Relaxed point defects in SiGeZn2Li2Ag2O8 (P21)

Each is one defect in a periodic cell, named by the atoms that it adds and removes. Nearby atoms may have rearranged, and its site needn't be the most stable one. Unless it was free, the lattice is the bulk crystal's, which may come from another functional.

O in place of one Ag atom (Ag15Ge8Li16O65Si8Zn16, charge -3), loosely relaxed in r2SCAN:
128
Lattice="6.8159 0 10.4476 6.8824 0 -10.4431 6.8492 10.6944 0.0023" pbc="T T T"
O 12.388 8.955 -10.033
O 8.881 1.973 -8.336
Ge 10.275 6.391 -8.035
Li 12.146 9.043 -8.036
O 10.418 4.62 -7.809
Ag 6.843 1.104 -7.682
Li 8.552 3.774 -7.635
O 11.669 7.239 -7.316
O 13.812 9.478 -7.038
O 10.248 1.28 -5.88
O 8.204 3.625 -5.639
Ag 10.301 9.513 -5.617
Li 8.584 7.038 -5.431
Zn 12.104 7.106 -5.376
Si 13.796 9.67 -5.407
O 13.682 5.917 -5.281
O 6.938 0.597 -5.108
Ag 10.31 4.303 -5.117
Li 5.202 1.767 -5.026
Zn 8.541 1.754 -5.026
Si 6.862 4.328 -5.004
O 15.088 8.908 -4.751
O 12.47 8.955 -4.762
O 10.379 6.662 -4.529
O 6.842 4.032 -3.381
O 13.67 4.02 -3.417
O 4.837 1.832 -3.108
O 8.871 1.84 -3.066
O 11.669 1.828 -3.104
Ge 10.365 6.422 -2.754
Ag 13.752 6.377 -2.78
Zn 8.553 9.007 -2.836
Li 12.082 8.996 -2.805
Zn 15.446 8.978 -2.807
Ag 6.919 6.386 -2.737
O 10.279 9.983 -2.74
O 17.145 9.962 -2.696
Ag 6.831 1.013 -2.451
O 10.319 4.654 -2.53
Ge 3.406 1.035 -2.433
Ge 10.278 1.001 -2.374
Zn 5.197 3.639 -2.392
Li 8.554 3.65 -2.387
Zn 12.03 3.657 -2.403
O 8.915 7.201 -2.102
O 15.791 7.181 -2.103
O 11.762 7.221 -2.033
O 13.816 9.424 -1.813
O 3.392 1.273 -0.666
O 10.289 1.227 -0.609
O 14.989 3.468 -0.57
O 5.563 3.497 -0.451
O 8.184 3.581 -0.456
O 12.373 3.579 -0.476
O 13.827 5.849 -0.355
Li 15.412 6.999 -0.243
Ag 10.188 9.455 -0.228
Si 13.723 9.616 -0.174
Si 6.849 9.663 -0.196
O 6.819 5.892 -0.117
Zn 5.22 7.073 -0.119
Li 8.519 7.057 -0.144
Zn 12.153 6.992 -0.009
O 7.003 0.549 0.092
O 13.704 0.586 0.094
Si 13.743 4.298 0.12
Zn 1.648 1.692 0.175
Li 5.18 1.652 0.218
Zn 8.582 1.749 0.209
Li 12.027 1.778 0.243
Ag 3.371 4.178 0.162
Si 6.851 4.281 0.193
Ag 10.291 4.413 0.198
Ag 16.896 9.598 0.345
O 12.307 9.063 0.387
O 8.107 8.892 0.484
O 17.167 6.629 0.647
O 10.227 6.74 0.617
O 14.828 8.679 0.594
O 13.819 4.072 1.726
O 6.865 4.063 1.818
O 12.451 6.618 1.952
O 4.878 1.787 2.144
O 8.907 1.93 2.143
O 11.727 2.077 2.129
Zn 14.04 7.682 2.287
Ge 10.577 6.601 2.414
Zn 8.559 8.908 2.431
Li 11.83 9.097 2.435
O 10.134 10.086 2.363
Ag 6.773 6.422 2.47
Ag 6.975 0.788 2.648
O 17.431 10.158 2.596
Zn 12.176 3.96 2.717
Ge 3.375 1.094 2.782
Ge 10.373 1.184 2.839
Zn 5.228 3.621 2.776
Li 8.602 3.785 2.814
O 10.429 4.823 2.766
O 8.807 7.051 2.918
O 15.596 6.922 3.135
O 13.572 9.285 3.441
O 11.065 7.823 3.668
O 10.266 1.419 4.609
O 5.504 3.547 4.736
O 8.111 3.58 4.744
O 12.425 3.592 4.714
Li 8.746 7.094 4.869
Si 13.72 9.601 5.041
Zn 12.085 7.095 5.101
Ag 10.377 9.618 5.068
O 6.877 0.548 5.241
Ag 10.267 4.26 5.245
O 13.668 5.955 5.239
Zn 8.479 1.704 5.331
Li 5.147 1.692 5.404
Si 6.801 4.294 5.409
O 15.079 8.915 5.664
O 10.354 6.513 5.947
O 12.503 8.913 5.88
O 8.818 1.836 7.292
Ge 10.318 6.339 7.7
Li 12.02 8.98 7.715
Ag 6.808 1.031 7.945
Li 8.498 3.625 8.002
O 10.295 4.594 8.04
O 11.726 7.166 8.384
O 13.732 9.446 8.62

O in place of one Ag atom (Ag15Ge8Li16O65Si8Zn16, charge -2, atomic moments summing to 0.9 μB), loosely relaxed in r2SCAN:
128
Lattice="6.8159 0 10.4476 6.8824 0 -10.4431 6.8492 10.6944 0.0023" pbc="T T T"
O 12.402 8.957 -10.037
O 8.877 1.948 -8.325
Ge 10.299 6.385 -8.04
Li 12.137 9.024 -8.042
O 10.413 4.614 -7.812
Ag 6.841 1.089 -7.68
Li 8.547 3.767 -7.629
O 11.711 7.21 -7.333
O 13.792 9.461 -7.044
O 10.249 1.225 -5.86
O 8.202 3.593 -5.637
Ag 10.31 9.5 -5.593
Li 8.599 7.03 -5.429
Zn 12.102 7.097 -5.387
Si 13.796 9.663 -5.413
O 13.699 5.921 -5.286
O 6.933 0.587 -5.119
Ag 10.299 4.296 -5.115
Li 5.195 1.743 -5.019
Zn 8.547 1.728 -5.021
Si 6.874 4.307 -4.993
O 12.486 8.935 -4.753
O 15.109 8.911 -4.78
O 10.385 6.658 -4.533
O 6.849 4.036 -3.368
O 13.666 4.041 -3.408
O 4.829 1.841 -3.108
O 8.867 1.841 -3.063
O 11.67 1.837 -3.097
Ge 10.363 6.421 -2.76
Zn 8.555 9.014 -2.845
Li 12.08 9.005 -2.812
Zn 15.453 8.99 -2.826
Ag 6.922 6.368 -2.711
Ag 13.736 6.359 -2.738
O 10.276 9.992 -2.744
O 17.149 9.965 -2.744
Ag 6.824 1.028 -2.463
O 10.318 4.658 -2.518
Ge 3.397 1.046 -2.438
Ge 10.277 0.997 -2.388
Zn 5.195 3.643 -2.39
Li 8.555 3.646 -2.381
Zn 12.026 3.659 -2.396
O 8.917 7.208 -2.108
O 15.775 7.177 -2.124
O 11.753 7.227 -2.027
O 13.823 9.429 -1.837
O 3.378 1.292 -0.671
O 10.281 1.212 -0.619
O 14.978 3.526 -0.533
O 12.365 3.589 -0.461
O 5.55 3.523 -0.447
O 8.172 3.585 -0.449
O 13.763 5.896 -0.258
Li 15.416 7.015 -0.251
Li 8.524 7.064 -0.176
Ag 10.182 9.519 -0.222
Si 13.721 9.639 -0.205
Si 6.856 9.668 -0.209
O 6.82 5.908 -0.092
Zn 5.214 7.083 -0.137
Zn 12.121 7.046 -0.021
O 6.987 0.565 0.074
O 13.716 0.59 0.083
Zn 1.642 1.722 0.176
Li 5.167 1.671 0.214
Zn 8.575 1.744 0.198
Li 12.022 1.763 0.234
Ag 3.375 4.197 0.153
Si 6.844 4.292 0.203
Si 13.713 4.319 0.162
Ag 10.273 4.358 0.196
Ag 16.916 9.616 0.33
O 12.302 9.079 0.353
O 8.12 8.894 0.473
O 17.168 6.639 0.642
O 10.238 6.713 0.626
O 14.834 8.709 0.565
O 6.859 4.067 1.829
O 13.777 4.091 1.767
O 12.478 6.755 2.008
O 4.859 1.786 2.146
O 8.907 1.917 2.133
O 11.713 2.025 2.125
Zn 14.159 7.796 2.272
Ge 10.512 6.552 2.404
Zn 8.522 8.941 2.41
Li 11.892 9.133 2.352
O 10.153 10.049 2.421
Ag 6.85 6.402 2.477
O 17.399 10.117 2.605
Ag 6.954 0.859 2.661
Ge 3.373 1.077 2.802
Ge 10.351 1.144 2.842
Zn 5.219 3.62 2.785
Li 8.592 3.743 2.824
Zn 12.156 3.86 2.771
O 10.444 4.801 2.776
O 8.863 7.116 3.003
O 15.631 6.944 3.141
O 13.591 9.327 3.422
O 11.264 7.739 3.577
O 10.257 1.405 4.607
O 5.502 3.554 4.744
O 12.413 3.584 4.749
O 8.112 3.582 4.752
Li 8.62 7.032 4.947
Ag 10.377 9.444 4.95
Si 13.723 9.618 5.028
O 6.871 0.559 5.244
O 13.704 5.933 5.232
Zn 12.134 7.049 5.184
Zn 8.476 1.703 5.337
Ag 10.257 4.228 5.303
Li 5.138 1.692 5.415
Si 6.8 4.298 5.414
O 15.06 8.906 5.659
O 12.473 8.925 5.826
O 10.349 6.56 5.913
O 8.805 1.849 7.297
Ge 10.311 6.353 7.674
Li 12.022 8.995 7.693
Ag 6.801 1.037 7.95
Li 8.485 3.634 8.017
O 10.29 4.604 7.984
O 11.722 7.174 8.36
O 13.733 9.441 8.61

O in place of one Zn atom (Ag16Ge8Li16O65Si8Zn15, charge -2), loosely relaxed in r2SCAN:
128
Lattice="6.8159 0 10.4476 6.8824 0 -10.4431 6.8492 10.6944 0.0023" pbc="T T T"
O 12.339 8.643 -9.96
Ag 7.043 0.934 -8.184
O 8.975 1.933 -8.181
Ge 10.353 6.315 -8.041
Li 12.053 8.929 -8.043
O 10.355 4.578 -7.676
Li 8.493 3.646 -7.602
O 11.772 7.132 -7.351
O 13.721 9.423 -7.054
O 10.333 1.237 -5.748
O 8.148 3.574 -5.649
Li 8.608 7.059 -5.4
Zn 12.108 7.063 -5.402
Ag 10.328 9.563 -5.381
Si 13.754 9.67 -5.432
O 13.709 5.9 -5.294
O 6.92 0.584 -5.152
Li 5.229 1.722 -5.142
Zn 8.54 1.704 -5.068
Ag 10.276 4.184 -5.079
Si 6.836 4.312 -5.013
O 12.458 8.915 -4.769
O 15.05 8.916 -4.76
O 10.37 6.607 -4.597
O 13.701 4.031 -3.413
O 6.822 4.087 -3.386
O 4.901 1.869 -3.278
O 8.909 1.843 -3.106
O 11.795 1.758 -3.01
O 10.296 9.967 -2.869
Ag 6.904 6.414 -2.769
Ge 10.33 6.389 -2.832
Li 12.066 9.013 -2.841
Zn 15.392 8.987 -2.804
Zn 8.554 9.058 -2.745
O 17.118 9.95 -2.671
Ag 13.675 6.268 -2.606
Ge 3.544 1.016 -2.523
Ag 6.848 1.017 -2.511
O 10.343 4.63 -2.548
Ge 10.319 1.017 -2.402
Zn 5.172 3.619 -2.387
Li 8.528 3.635 -2.429
Zn 12.068 3.598 -2.415
O 15.718 7.143 -2.154
O 8.92 7.179 -2.122
O 11.714 7.244 -2.137
O 13.755 9.407 -1.815
O 3.826 1.21 -0.796
O 14.821 4.604 -0.68
O 10.252 1.257 -0.637
O 15.173 3.116 -0.636
O 5.522 3.533 -0.461
O 8.137 3.572 -0.492
O 12.325 3.647 -0.448
Zn 5.102 6.845 -0.205
Li 15.377 6.944 -0.206
Li 8.472 7.106 -0.22
Zn 11.753 7.422 -0.176
Si 6.671 9.486 -0.206
Si 13.74 9.668 -0.186
O 6.825 5.888 -0.086
Ag 17.143 9.531 -0.14
O 13.225 0.362 0.028
Ag 9.519 10.362 0.013
O 7.004 0.592 0.06
Zn 8.561 1.745 0.15
Ag 10.192 4.37 0.074
Li 5.346 1.596 0.233
Li 11.941 1.769 0.208
Si 6.82 4.272 0.184
O 13.211 6.191 0.219
Si 13.458 4.583 0.258
Ag 3.347 3.418 0.522
O 8.047 8.917 0.536
O 15.009 8.855 0.478
O 12.359 9.131 0.474
O 17.098 6.495 0.65
O 10.147 6.717 0.675
O 6.832 4.024 1.813
O 13.662 4.114 1.807
O 8.887 1.882 2.095
O 4.898 1.732 2.188
O 11.712 1.835 2.157
Ag 6.905 6.345 2.442
Ge 10.268 6.421 2.424
Zn 15.402 8.968 2.409
Li 12.014 9.053 2.379
Ag 13.784 6.495 2.518
Zn 8.507 9.008 2.473
O 17.11 9.978 2.533
O 10.226 9.963 2.626
O 10.302 4.657 2.656
Ag 6.942 0.995 2.79
Ge 10.278 1.042 2.806
Zn 5.198 3.592 2.814
Li 8.527 3.649 2.812
Zn 12.028 3.667 2.796
Ge 3.43 1.029 2.917
O 11.684 7.236 3.097
O 8.855 7.183 3.165
O 15.809 7.173 3.158
O 13.759 9.363 3.417
O 10.221 1.289 4.565
O 8.108 3.541 4.732
O 12.358 3.599 4.733
O 5.511 3.532 4.761
Zn 12.042 7.049 5.036
Si 13.744 9.612 5.047
Li 8.513 7.057 5.052
Ag 10.312 9.522 5.121
O 13.676 5.932 5.15
O 6.873 0.538 5.287
Ag 10.215 4.175 5.341
Zn 8.469 1.673 5.391
Si 6.813 4.28 5.412
Li 5.22 1.655 5.53
O 12.428 8.883 5.692
O 15.032 8.878 5.732
O 10.291 6.641 5.831
O 8.898 1.814 7.289
Ge 10.255 6.345 7.59
Li 12.016 8.959 7.614
O 10.296 4.589 7.792
Li 8.573 3.641 7.998
O 11.659 7.139 8.309
O 13.659 9.192 8.64
Ag 7.268 1.247 8.666

O in place of one Zn atom (Ag16Ge8Li16O65Si8Zn15, charge -4), loosely relaxed in r2SCAN:
128
Lattice="6.8159 0 10.4476 6.8824 0 -10.4431 6.8492 10.6944 0.0023" pbc="T T T"
O 12.405 8.738 -9.904
Ge 10.316 6.383 -7.973
Li 12.07 9.033 -7.981
O 8.584 1.72 -7.807
O 10.283 4.636 -7.645
Li 8.367 3.578 -7.548
O 11.712 7.216 -7.276
O 13.7 9.377 -6.977
O 10.345 1.242 -5.718
O 8.131 3.616 -5.586
Li 8.549 7.045 -5.384
Ag 10.269 9.609 -5.415
Si 13.723 9.668 -5.374
O 13.653 5.926 -5.323
Zn 12.073 7.136 -5.314
O 6.904 0.575 -5.082
Li 5.195 1.7 -5.132
Zn 8.49 1.702 -5.12
Ag 10.26 4.187 -5.025
Si 6.8 4.325 -4.966
O 15.02 8.895 -4.701
O 12.426 8.955 -4.672
O 10.326 6.614 -4.555
O 13.563 4.094 -3.42
O 4.793 1.875 -3.327
O 6.777 4.109 -3.341
O 10.005 10.06 -3.16
O 8.832 1.844 -3.103
O 11.72 1.79 -3.012
Ge 10.299 6.425 -2.784
Zn 15.394 8.975 -2.762
Zn 8.446 9.059 -2.807
Ag 6.873 6.392 -2.717
Ag 13.681 6.253 -2.573
Li 11.912 9.245 -2.615
O 17.107 9.973 -2.629
Ag 6.763 0.981 -2.486
O 10.288 4.663 -2.495
Ge 3.525 0.992 -2.382
Ge 10.245 1.044 -2.389
Zn 5.118 3.52 -2.353
Li 8.481 3.64 -2.39
Zn 12.01 3.631 -2.365
O 15.723 7.134 -2.098
O 8.873 7.205 -2.091
O 11.682 7.283 -2.094
O 13.832 9.351 -1.728
O 4.705 0.034 -1.283
O 3.29 2.14 -0.982
O 10.212 1.303 -0.624
O 5.549 3.585 -0.45
O 14.947 4.032 -0.49
O 8.153 3.605 -0.422
O 12.337 3.635 -0.424
Zn 5.139 6.945 -0.162
Li 15.351 7.033 -0.171
Li 8.496 7.119 -0.183
Si 6.729 9.577 -0.188
Ag 10.003 9.822 -0.152
Zn 11.887 7.275 -0.135
Ag 17.188 9.594 -0.079
Si 13.753 9.651 -0.12
O 13.297 0.456 -0.025
Li 4.983 1.546 -0.003
O 6.842 5.931 -0.022
O 13.452 6.102 0.052
O 6.974 0.561 0.201
Zn 8.497 1.736 0.187
Si 6.825 4.305 0.228
Ag 10.242 4.271 0.176
Si 13.601 4.47 0.234
Li 11.966 1.752 0.268
Ag 1.621 1.634 0.361
Ag 3.368 4.048 0.395
O 15.092 8.9 0.524
O 8.104 8.988 0.531
O 12.496 8.936 0.628
O 17.123 6.562 0.703
O 10.203 6.688 0.69
O 6.784 4.063 1.858
O 13.605 4.174 1.859
O 4.624 1.819 2.08
O 8.765 1.857 2.141
O 11.63 1.866 2.116
Li 11.974 9.022 2.438
Ag 6.833 6.387 2.507
Ge 10.238 6.412 2.452
Ag 13.715 6.493 2.476
Zn 15.352 9.021 2.457
Zn 8.444 9.092 2.497
O 10.208 9.971 2.624
O 17.071 10.008 2.597
Ag 6.69 1.012 2.696
O 10.246 4.655 2.712
Ge 10.224 1.093 2.803
Zn 5.112 3.595 2.789
Zn 11.997 3.628 2.82
Ge 3.272 1.036 2.947
Li 8.469 3.638 2.863
O 8.829 7.22 3.15
O 11.655 7.213 3.143
O 15.731 7.205 3.173
O 13.677 9.397 3.398
O 10.194 1.38 4.549
O 5.459 3.545 4.727
O 8.046 3.564 4.756
O 12.339 3.612 4.759
Si 13.664 9.619 5.027
Li 8.48 7.064 5.053
Zn 12.01 7.05 5.077
Ag 10.22 9.54 5.13
O 13.635 5.945 5.189
O 6.825 0.543 5.272
Zn 8.455 1.67 5.42
Si 6.746 4.306 5.41
Li 5.193 1.681 5.525
Ag 10.173 4.077 5.457
O 14.901 8.8 5.684
O 12.33 8.923 5.681
O 10.261 6.656 5.865
O 8.831 1.821 7.27
Ge 10.255 6.361 7.623
Li 11.977 8.984 7.632
O 10.317 4.624 7.842
Ag 7.045 1.197 8.315
Li 8.892 3.402 8.399
O 11.646 7.182 8.351
O 13.617 9.218 8.659

O in place of one Zn atom (Ag16Ge8Li16O65Si8Zn15, charge -1, atomic moments summing to 0.9 μB), loosely relaxed in r2SCAN:
128
Lattice="6.8159 0 10.4476 6.8824 0 -10.4431 6.8492 10.6944 0.0023" pbc="T T T"
O 12.358 8.711 -9.993
O 8.969 1.923 -8.281
Ge 10.353 6.296 -8.068
Ag 7.001 0.984 -8.038
Li 12.051 8.927 -8.048
O 10.357 4.549 -7.735
Li 8.484 3.635 -7.592
O 11.768 7.115 -7.369
O 13.726 9.425 -7.061
O 10.302 1.264 -5.783
O 8.136 3.563 -5.657
Li 8.605 7.051 -5.419
Zn 12.097 7.056 -5.414
Ag 10.338 9.55 -5.374
Si 13.755 9.665 -5.435
O 13.705 5.902 -5.283
O 6.906 0.584 -5.162
Li 5.212 1.723 -5.135
Ag 10.256 4.197 -5.092
Zn 8.527 1.701 -5.046
Si 6.832 4.312 -5.012
O 12.463 8.904 -4.775
O 15.058 8.923 -4.766
O 10.362 6.603 -4.599
O 13.695 4.039 -3.389
O 6.826 4.088 -3.385
O 4.883 1.89 -3.275
O 8.909 1.843 -3.099
O 11.805 1.751 -2.993
O 10.304 9.977 -2.851
Ag 6.902 6.418 -2.773
Ge 10.32 6.394 -2.833
Zn 8.569 9.048 -2.766
Li 12.074 9.01 -2.842
Zn 15.399 8.989 -2.808
O 17.122 9.953 -2.675
Ag 13.687 6.311 -2.647
Ge 3.542 1.024 -2.521
Ag 6.833 1.015 -2.516
O 10.325 4.636 -2.538
Ge 10.318 1.016 -2.395
Zn 5.183 3.637 -2.379
Li 8.519 3.634 -2.421
Zn 12.034 3.608 -2.431
O 15.73 7.144 -2.148
O 8.909 7.189 -2.122
O 11.71 7.239 -2.139
O 13.761 9.407 -1.821
O 3.814 1.241 -0.791
O 14.813 4.396 -0.681
O 10.251 1.255 -0.629
O 8.109 3.566 -0.489
O 12.303 3.617 -0.45
O 5.486 3.558 -0.442
Zn 5.123 6.886 -0.2
Li 15.393 6.998 -0.211
Li 8.488 7.096 -0.211
Zn 11.799 7.39 -0.181
Si 6.709 9.556 -0.191
Si 13.745 9.667 -0.191
O 6.826 5.898 -0.079
Ag 17.13 9.541 -0.137
Ag 9.621 10.296 0.017
O 13.319 0.447 0.086
O 7.002 0.591 0.053
Ag 10.161 4.366 0.076
O 13.306 6.151 0.131
Li 5.369 1.598 0.22
Zn 8.558 1.749 0.16
Li 11.914 1.763 0.241
Si 6.802 4.281 0.193
Si 13.427 4.544 0.263
Ag 3.301 3.31 0.541
O 8.062 8.921 0.525
O 15.012 8.858 0.48
O 12.367 9.113 0.465
O 17.111 6.491 0.624
O 10.182 6.709 0.67
O 6.827 4.032 1.822
O 13.64 4.096 1.809
O 8.869 1.87 2.11
O 4.874 1.759 2.163
O 11.691 1.823 2.182
Ge 10.278 6.416 2.422
Li 12.018 9.047 2.375
Zn 15.403 8.953 2.413
Ag 6.914 6.347 2.455
Ag 13.766 6.484 2.511
Zn 8.511 8.995 2.472
O 17.104 9.966 2.545
O 10.292 4.652 2.649
O 10.222 9.968 2.613
Ag 6.907 0.985 2.779
Ge 10.253 1.028 2.827
Zn 5.22 3.596 2.847
Li 8.519 3.646 2.822
Zn 12.001 3.659 2.818
Ge 3.413 1.033 2.889
O 15.801 7.141 3.128
O 11.697 7.225 3.095
O 8.867 7.181 3.163
O 13.761 9.362 3.413
O 10.2 1.28 4.586
O 12.347 3.598 4.745
O 5.501 3.536 4.786
O 8.103 3.543 4.755
Zn 12.048 7.051 5.039
Si 13.743 9.613 5.042
O 13.679 5.93 5.147
Li 8.523 7.057 5.055
Ag 10.32 9.542 5.119
O 6.859 0.538 5.286
Ag 10.208 4.19 5.345
Zn 8.446 1.669 5.391
Si 6.807 4.285 5.431
Li 5.203 1.652 5.532
O 12.428 8.886 5.69
O 15.036 8.88 5.725
O 10.303 6.635 5.838
O 8.861 1.8 7.312
Ge 10.28 6.364 7.601
Li 12.029 8.999 7.615
O 10.304 4.609 7.823
Li 8.599 3.667 7.927
O 11.683 7.175 8.308
O 13.694 9.389 8.628
Ag 7.285 1.257 8.695
O 8.352 2.986 9.788

O in place of one Zn atom (Ag16Ge8Li16O65Si8Zn15, charge -3, atomic moments summing to 0.9 μB), loosely relaxed in r2SCAN:
128
Lattice="6.8159 0 10.4476 6.8824 0 -10.4431 6.8492 10.6944 0.0023" pbc="T T T"
O 12.42 8.713 -9.896
O 8.679 1.799 -8.129
Ge 10.318 6.385 -7.973
Li 12.076 9.035 -7.967
O 10.285 4.634 -7.675
Li 8.364 3.568 -7.623
O 11.723 7.205 -7.278
O 13.716 9.395 -6.977
O 10.253 1.269 -5.807
O 8.119 3.584 -5.631
Li 8.561 7.07 -5.382
Si 13.733 9.677 -5.373
O 13.661 5.923 -5.289
Zn 12.08 7.131 -5.32
Ag 10.293 9.644 -5.306
O 6.887 0.582 -5.064
Li 5.193 1.715 -5.113
Zn 8.473 1.703 -5.064
Ag 10.22 4.247 -5.073
Si 6.811 4.324 -4.991
O 15.042 8.915 -4.709
O 12.438 8.95 -4.67
O 10.33 6.643 -4.545
O 6.825 4.103 -3.363
O 13.569 4.066 -3.397
O 4.784 1.928 -3.298
O 8.773 1.794 -3.053
O 11.64 1.811 -3.051
O 10.01 10.028 -2.978
Ge 10.292 6.435 -2.777
Zn 8.406 9.035 -2.794
Zn 15.405 8.956 -2.772
Ag 6.875 6.388 -2.729
Ag 13.669 6.28 -2.613
Li 11.952 9.212 -2.614
O 17.11 9.955 -2.624
O 10.273 4.671 -2.507
Ge 3.527 1.027 -2.374
Ag 6.699 0.968 -2.421
Ge 10.214 1.018 -2.365
Zn 5.172 3.598 -2.387
Li 8.494 3.635 -2.379
Zn 11.981 3.646 -2.367
O 15.725 7.121 -2.101
O 8.862 7.208 -2.081
O 11.674 7.284 -2.071
O 13.849 9.354 -1.725
O 4.823 0.132 -1.301
O 3.285 2.063 -0.871
O 10.222 1.272 -0.603
O 5.563 3.563 -0.472
O 8.163 3.586 -0.413
O 12.309 3.625 -0.426
O 14.922 3.871 -0.433
Zn 5.152 6.93 -0.156
Li 15.357 7.026 -0.172
Li 8.517 7.105 -0.17
Si 6.741 9.569 -0.152
Zn 11.947 7.206 -0.115
Si 13.774 9.64 -0.111
Ag 10.132 9.838 -0.136
Ag 1.503 1.439 0.011
O 6.848 5.916 -0.047
O 13.522 6.059 0
Ag 17.179 9.56 -0.042
O 13.308 0.437 0.125
Li 5.063 1.597 0.064
O 7.006 0.548 0.212
Zn 8.525 1.736 0.23
Si 6.832 4.295 0.222
Ag 10.233 4.276 0.202
Si 13.588 4.427 0.24
Li 11.954 1.745 0.312
Ag 3.378 4.121 0.292
O 8.149 8.976 0.494
O 15.075 8.86 0.554
O 12.455 8.953 0.575
O 17.129 6.567 0.701
O 10.237 6.691 0.696
O 6.782 4.071 1.852
O 13.555 4.192 1.869
O 4.697 1.819 2.081
O 8.775 1.868 2.182
O 11.616 1.871 2.16
Li 11.986 9.037 2.429
Ag 6.849 6.384 2.509
Ge 10.246 6.429 2.462
Ag 13.724 6.472 2.486
Zn 15.358 9.022 2.481
Zn 8.448 9.1 2.475
O 10.206 9.993 2.55
O 17.071 10.001 2.605
Ag 6.72 1.035 2.74
O 10.228 4.673 2.732
Ge 3.271 1.064 2.848
Ge 10.222 1.076 2.845
Zn 5.11 3.609 2.789
Zn 11.963 3.642 2.84
Li 8.461 3.652 2.878
O 8.835 7.24 3.147
O 11.668 7.23 3.143
O 15.734 7.202 3.178
O 13.678 9.418 3.414
O 10.18 1.332 4.6
O 5.442 3.565 4.74
O 8.039 3.556 4.777
O 12.32 3.625 4.778
Si 13.659 9.638 5.042
Li 8.493 7.077 5.052
Zn 12.023 7.052 5.077
Ag 10.244 9.586 5.088
O 13.656 5.947 5.183
O 6.802 0.56 5.318
Si 6.738 4.301 5.429
Li 5.11 1.706 5.465
Zn 8.446 1.69 5.452
Ag 10.163 4.098 5.454
O 14.923 8.847 5.695
O 12.337 8.92 5.696
O 10.278 6.64 5.868
O 8.822 1.804 7.327
Ge 10.262 6.355 7.626
Li 11.961 8.973 7.643
O 10.307 4.614 7.876
Ag 6.854 1.101 8.087
Li 8.768 3.448 8.337
O 11.659 7.168 8.353
O 13.591 9.322 8.669

O in place of one Zn atom (Ag16Ge8Li16O65Si8Zn15, charge +1, atomic moments summing to 1 μB), loosely relaxed in r2SCAN:
128
Lattice="6.8159 0 10.4476 6.8824 0 -10.4431 6.8492 10.6944 0.0023" pbc="T T T"
O 12.386 8.78 -9.976
Ag 6.827 1.091 -8.129
Ge 10.351 6.249 -8.048
Li 12.056 8.939 -8.031
O 8.762 1.709 -7.796
O 10.312 4.514 -7.72
Li 8.541 3.561 -7.589
O 11.739 7.121 -7.383
O 13.733 9.458 -7.085
O 10.421 1.127 -5.709
O 8.16 3.599 -5.647
Si 13.749 9.704 -5.463
Li 8.632 7.072 -5.449
Zn 12.091 7.085 -5.415
O 13.681 5.929 -5.278
Ag 10.341 9.561 -5.347
O 6.906 0.629 -5.208
Zn 8.587 1.706 -5.157
Li 5.21 1.74 -5.128
Ag 10.275 4.177 -5.064
Si 6.836 4.32 -5.045
O 12.445 8.953 -4.796
O 15.038 8.953 -4.768
O 10.363 6.621 -4.591
O 6.798 4.135 -3.412
O 13.694 4.06 -3.391
O 4.879 1.847 -3.204
O 8.938 1.872 -3.17
O 11.843 1.75 -2.923
Ag 6.905 6.413 -2.756
Ge 10.324 6.388 -2.827
Zn 8.505 9.015 -2.774
Li 12.094 8.973 -2.848
Zn 15.389 9.011 -2.806
O 10.276 9.964 -2.666
Ge 3.457 1.025 -2.602
Ag 6.922 0.991 -2.596
Ag 13.732 6.284 -2.599
O 17.113 9.972 -2.634
O 10.313 4.635 -2.519
Ge 10.306 1.044 -2.395
Li 8.504 3.632 -2.445
Zn 12.041 3.639 -2.413
Zn 5.178 3.664 -2.449
O 8.912 7.19 -2.116
O 11.734 7.199 -2.12
O 15.737 7.176 -2.115
O 13.734 9.42 -1.836
O 3.596 1.253 -0.749
O 10.188 1.304 -0.631
O 14.959 4.367 -0.611
O 8.011 3.54 -0.516
O 12.391 3.676 -0.455
O 2.572 2.202 -0.412
O 5.375 3.606 -0.447
Zn 5.161 6.983 -0.205
Li 15.308 6.977 -0.19
Li 8.477 7.096 -0.197
Zn 11.882 7.227 -0.16
Si 6.763 9.61 -0.17
Si 13.721 9.677 -0.21
O 6.804 5.904 -0.079
Ag 17.14 9.575 -0.117
Ag 10.207 9.657 -0.059
O 6.879 0.602 0.044
Ag 3.245 4.12 0.028
Ag 10.145 4.327 0.041
O 13.367 0.513 0.129
Zn 8.475 1.732 0.162
Li 11.867 1.809 0.189
Si 6.745 4.292 0.192
Li 5.264 1.69 0.292
Si 13.608 4.497 0.27
O 13.404 6.137 0.362
O 12.366 9.039 0.449
O 15.003 8.897 0.459
O 8.113 8.975 0.502
O 17.181 6.295 0.593
O 10.193 6.695 0.658
O 6.748 4.012 1.808
O 13.7 3.974 1.827
O 4.742 1.758 2.135
O 8.793 1.831 2.121
O 11.614 1.807 2.139
Ge 10.258 6.393 2.411
Zn 8.505 8.994 2.445
Li 12.054 8.974 2.413
Zn 15.382 8.951 2.395
Ag 6.904 6.295 2.498
O 10.276 4.622 2.605
O 10.264 9.886 2.568
O 17.085 9.951 2.551
Ag 13.696 6.257 2.67
Ag 6.785 0.984 2.765
Ge 10.186 1.007 2.831
Li 8.473 3.635 2.796
Zn 11.989 3.66 2.775
Zn 5.15 3.549 2.856
Ge 3.411 0.923 2.955
O 15.752 7.107 3.027
O 8.853 7.168 3.148
O 11.69 7.174 3.106
O 13.759 9.341 3.413
O 10.186 1.281 4.591
O 8.098 3.591 4.742
O 12.351 3.601 4.715
O 5.498 3.535 4.791
Li 8.49 7.075 5.043
Si 13.757 9.629 5.033
O 13.679 5.945 5.075
Zn 12.029 7.079 5.062
Ag 10.317 9.482 5.188
O 6.878 0.552 5.266
Ag 10.207 4.25 5.294
Zn 8.419 1.732 5.359
Si 6.793 4.31 5.429
Li 5.242 1.646 5.584
O 12.455 8.898 5.71
O 15.063 8.906 5.716
O 10.28 6.67 5.845
O 8.819 1.858 7.309
Ge 10.273 6.398 7.607
Li 12.035 9.043 7.643
O 10.296 4.634 7.822
Li 8.518 3.736 8.04
O 11.691 7.197 8.304
O 13.687 9.454 8.649
Ag 7.198 1.36 8.698
